Relaxed structures: I4/mmm TiAl3(112) on Fm-3m CaF2(110)

3 cells of TiAl3(112) on 4 of CaF2(110), with [1-10] along [001]; the film is strained by +1.2% and +0.6% in the plane and −0.1% along its normal. The learned potential PET-MAD placed the film on the substrate, for up to three pairs of terminations. DFT then relaxed up to 6 Å on each side of the interface, with the rest of the substrate held and the rest of the film rigid, and the same atoms of each slab alone.

The interface (54 Al, 40 Ca, 80 F and 18 Ti atoms), relaxed in r2SCAN+rVV10:
192
Lattice="0 5.4269 0 -15.3495 0 0 0 0 44.8" pbc="T T F"
F -15.347 1.426 6.526
F -11.509 1.426 6.526
F -7.672 1.426 6.526
F -3.835 1.426 6.526
F -15.346 4 6.534
F -11.509 4 6.534
F -7.671 4 6.534
F -3.834 4 6.534
Ca -13.428 2.713 6.714
Ca -9.591 2.713 6.714
Ca -5.753 2.713 6.714
Ca -1.916 2.713 6.714
Ca -11.511 0 8.385
Ca -7.673 0 8.385
Ca -3.836 0 8.385
Ca 0.001 0 8.385
F -13.429 1.349 8.489
F -9.591 1.349 8.489
F -5.754 1.349 8.489
F -1.917 1.349 8.489
F -13.428 4.078 8.49
F -9.591 4.078 8.49
F -5.754 4.078 8.49
F -1.916 4.078 8.49
F -11.511 1.355 10.372
F -7.673 1.355 10.372
F -3.836 1.355 10.372
F 0.001 1.355 10.372
Ca -13.43 2.713 10.408
Ca -9.593 2.713 10.408
Ca -5.755 2.713 10.408
Ca -1.918 2.713 10.408
F -11.511 4.071 10.373
F -7.674 4.071 10.373
F -3.836 4.071 10.373
F 0.001 4.071 10.373
Ca -11.512 0 12.302
Ca -7.675 0 12.302
Ca -3.837 0 12.302
Ca 0 0 12.302
F -13.431 1.357 12.302
F -9.593 1.357 12.302
F -5.756 1.357 12.302
F -1.919 1.357 12.302
F -13.431 4.07 12.302
F -9.593 4.07 12.302
F -5.756 4.07 12.302
F -1.919 4.07 12.302
F -11.512 1.357 14.22
F -7.675 1.357 14.22
F -3.837 1.357 14.22
F 0 1.357 14.22
Ca -13.431 2.713 14.22
Ca -9.593 2.713 14.22
Ca -5.756 2.713 14.22
Ca -1.919 2.713 14.22
F -11.512 4.07 14.22
F -7.675 4.07 14.22
F -3.837 4.07 14.22
F 0 4.07 14.22
Ca -11.512 0 16.139
Ca -7.675 0 16.139
Ca -3.837 0 16.139
Ca 0 0 16.139
F -13.431 1.357 16.139
F -9.593 1.357 16.139
F -5.756 1.357 16.139
F -1.919 1.357 16.139
F -13.431 4.07 16.139
F -9.593 4.07 16.139
F -5.756 4.07 16.139
F -1.919 4.07 16.139
F -11.512 1.357 18.058
F -7.675 1.357 18.058
F -3.837 1.357 18.058
F 0 1.357 18.058
Ca -13.431 2.713 18.058
Ca -9.593 2.713 18.058
Ca -5.756 2.713 18.058
Ca -1.919 2.713 18.058
F -11.512 4.07 18.058
F -7.675 4.07 18.058
F -3.837 4.07 18.058
F 0 4.07 18.058
F -13.425 1.355 19.924
F -5.762 1.374 19.946
Ca -11.507 0.008 19.973
Ca -7.674 0.011 19.978
Ca -3.839 0.009 19.978
Ca -0.001 0.007 19.969
F -9.584 1.334 19.97
F -1.928 1.329 19.962
F -9.515 4.037 19.977
F -1.995 4.035 19.974
F -13.427 4.095 19.994
F -5.759 4.087 20.067
F -7.628 1.389 21.825
F -3.895 1.397 21.808
F -15.295 1.454 21.776
F -11.556 1.46 21.794
Ca -9.6 2.646 21.888
Ca -1.909 2.638 21.874
Ca -5.757 2.735 21.942
Ca -13.432 2.806 21.903
F -0.189 4.148 21.89
F -11.307 4.162 21.904
F -3.792 4.074 22.138
F -7.723 4.075 22.15
F -13.42 4.357 23.45
F -1.938 1.02 23.483
F -9.568 1.088 23.576
Ca -15.218 0.165 23.716
Ca -11.648 0.191 23.73
F -5.753 1.349 23.669
F -13.449 1.555 23.767
Ca -7.577 0.135 23.868
Ca -3.93 0.129 23.86
F -5.758 4.154 24.36
F -0.814 3.787 24.672
F -10.598 3.868 24.691
Ti -10.767 3.898 26.64
Ti -0.62 3.888 26.615
Ti -5.686 3.96 26.592
Al -5.795 1.248 26.744
Al -0.863 1.168 26.847
Al -13.399 2.606 26.826
Al -8.216 2.596 26.823
Al -3.257 2.567 26.789
Al -13.454 5.225 26.815
Al -11.067 1.192 26.871
Al -8.24 5.243 26.922
Al -3.235 5.233 26.901
Ti -14.481 1.222 29.02
Ti -9.354 1.223 29.014
Ti -4.247 1.211 29.085
Al -11.927 2.587 29.082
Al -6.784 2.59 29.057
Al -1.72 2.587 29.052
Al -14.521 3.929 29.064
Al -9.372 3.927 29.068
Al -4.286 3.917 29.058
Al -11.94 5.258 29.072
Al -6.769 5.288 29.074
Al -1.703 5.271 29.088
Al -13.008 1.218 31.331
Al -7.891 1.218 31.331
Al -2.775 1.218 31.331
Al -10.445 2.571 31.336
Al -5.329 2.571 31.336
Al -0.212 2.571 31.336
Ti -13.005 3.931 31.333
Ti -7.888 3.931 31.333
Ti -2.772 3.931 31.333
Al -10.445 5.293 31.335
Al -5.328 5.293 31.335
Al -0.212 5.293 31.335
Ti -11.547 1.217 33.613
Ti -6.43 1.217 33.613
Ti -1.314 1.217 33.613
Al -14.103 2.579 33.614
Al -8.987 2.579 33.614
Al -3.87 2.579 33.614
Al -11.55 3.932 33.611
Al -6.434 3.932 33.611
Al -1.317 3.932 33.611
Al -14.104 5.285 33.615
Al -8.987 5.285 33.615
Al -3.871 5.285 33.615
Al -15.22 1.219 35.85
Al -10.104 1.219 35.85
Al -4.987 1.219 35.85
Al -12.642 2.573 35.89
Al -7.525 2.573 35.89
Al -2.409 2.573 35.89
Ti -15.188 3.932 35.925
Ti -10.071 3.932 35.925
Ti -4.955 3.932 35.925
Al -12.641 5.293 35.89
Al -7.524 5.293 35.89
Al -2.408 5.293 35.89
Ti -13.765 1.218 38.1
Ti -8.648 1.218 38.1
Ti -3.532 1.218 38.1
Al -11.135 2.538 38.152
Al -6.019 2.538 38.152
Al -0.902 2.538 38.152
Al -13.553 3.932 38.208
Al -8.436 3.932 38.208
Al -3.32 3.932 38.208
Al -11.133 5.327 38.154
Al -6.016 5.327 38.154
Al -0.9 5.327 38.154

The strained slab of I4/mmm TiAl3(112) alone (54 Al and 18 Ti atoms), relaxed in r2SCAN+rVV10:
72
Lattice="0 5.4269 0 -15.3495 0 0 0 0 25.6" pbc="T T F"
Al -11.008 1.25 7.023
Al -5.89 1.25 7.022
Al -0.774 1.25 7.022
Al -13.407 2.653 7.111
Al -8.29 2.653 7.112
Al -3.174 2.653 7.111
Al -13.406 5.273 7.112
Al -8.289 5.273 7.112
Al -3.173 5.273 7.112
Ti -10.805 3.963 7.187
Ti -5.688 3.963 7.187
Ti -0.572 3.963 7.187
Ti -14.496 1.249 9.322
Ti -9.379 1.249 9.322
Ti -4.263 1.249 9.322
Al -11.925 2.617 9.377
Al -6.809 2.617 9.377
Al -1.692 2.617 9.377
Al -14.467 3.963 9.412
Al -9.351 3.963 9.412
Al -4.234 3.962 9.412
Al -11.926 5.308 9.377
Al -6.809 5.308 9.377
Al -1.692 5.308 9.377
Al -13.023 1.249 11.654
Al -7.907 1.249 11.654
Al -2.79 1.249 11.654
Al -10.46 2.602 11.658
Al -5.343 2.602 11.658
Al -0.227 2.602 11.658
Ti -13.02 3.961 11.656
Ti -7.903 3.961 11.656
Ti -2.787 3.961 11.656
Al -10.46 5.323 11.657
Al -5.343 5.323 11.657
Al -0.227 5.323 11.657
Ti -11.562 1.248 13.935
Ti -6.445 1.248 13.935
Ti -1.329 1.248 13.935
Al -14.118 2.61 13.936
Al -9.002 2.61 13.936
Al -3.885 2.61 13.936
Al -11.565 3.962 13.933
Al -6.449 3.962 13.933
Al -1.332 3.962 13.933
Al -14.119 5.315 13.937
Al -9.002 5.315 13.937
Al -3.886 5.315 13.937
Al -15.235 1.25 16.172
Al -10.119 1.25 16.172
Al -5.002 1.25 16.172
Al -12.656 2.603 16.212
Al -7.54 2.603 16.212
Al -2.424 2.603 16.212
Ti -15.202 3.962 16.247
Ti -10.086 3.962 16.247
Ti -4.97 3.962 16.247
Al -12.656 5.324 16.212
Al -7.539 5.324 16.212
Al -2.423 5.324 16.212
Ti -13.78 1.248 18.422
Ti -8.663 1.248 18.422
Ti -3.547 1.248 18.422
Al -11.15 2.568 18.474
Al -6.034 2.568 18.474
Al -0.917 2.568 18.474
Al -13.568 3.962 18.53
Al -8.451 3.962 18.53
Al -3.335 3.962 18.53
Al -11.148 5.357 18.476
Al -6.031 5.357 18.476
Al -0.915 5.357 18.476
